Relaxed crystal structures

ScNbO4 (P2/c), relaxed in HSE06:
{"group": "P2/c", "cell": {"a": 4.807, "b": 5.679, "c": 5.083, "beta": 91.2}, "sites": [["Sc", "2e", 0, 0.1812, 0.25], ["Nb", "2f", 0.5, 0.6819, 0.25], ["O", "4g", 0.2361, 0.1165, 0.5944], ["O", "4g", 0.2828, 0.3931, 0.0624]]}

TaNbO4 (C2/m), relaxed in HSE06:
{"group": "C2/m", "cell": {"a": 13.126, "b": 3.876, "c": 6.866, "beta": 112.28}, "sites": [["Ta", "4i", 0.1944, 0, 0.2665], ["Nb", "4i", 0.0872, 0, 0.6547], ["O", "4i", 0.0665, 0, 0.3348], ["O", "4i", 0.1372, 0, 0.9874], ["O", "4i", 0.268, 0, 0.6573], ["O", "4i", 0.3593, 0, 0.3302]]}

TaNbO4 (I41/a), relaxed in HSE06:
{"group": "I4_1/a", "origin": 2, "cell": {"a": 13.686, "c": 5.968}, "sites": [["Ta", "16f", 0.1159, 0.1254, 0.4752], ["Nb", "16f", 0.1349, 0.1255, 0.0275], ["O", "16f", 0.9878, 0.1258, 0.9859], ["O", "16f", 0.975, 0.1249, 0.5058], ["O", "16f", 0.2746, 0.1251, 0.9941], ["O", "16f", 0.2635, 0.1255, 0.5125]]}

TaNbO4 (C2/c), relaxed in HSE06:
{"group": "C2/c", "cell": {"a": 18.981, "b": 6.132, "c": 13.11, "beta": 133.72}, "sites": [["Ta", "8f", 0.1109, 0.0049, 0.0105], ["Ta", "8f", 0.127, 0.2902, 0.762], ["Nb", "8f", 0.1272, 0.2895, 0.2635], ["Nb", "8f", 0.1361, 0.4947, 0.4909], ["O", "8f", 0.0115, 0.4918, 0.6434], ["O", "8f", 0.0286, 0.0074, 0.6427], ["O", "8f", 0.1218, 0.2098, 0.4036], ["O", "8f", 0.1219, 0.2173, 0.9025], ["O", "8f", 0.1243, 0.2623, 0.6015], ["O", "8f", 0.1243, 0.2678, 0.1023], ["O", "8f", 0.227, 0.0087, 0.8566], ["O", "8f", 0.2419, 0.4917, 0.858]]}
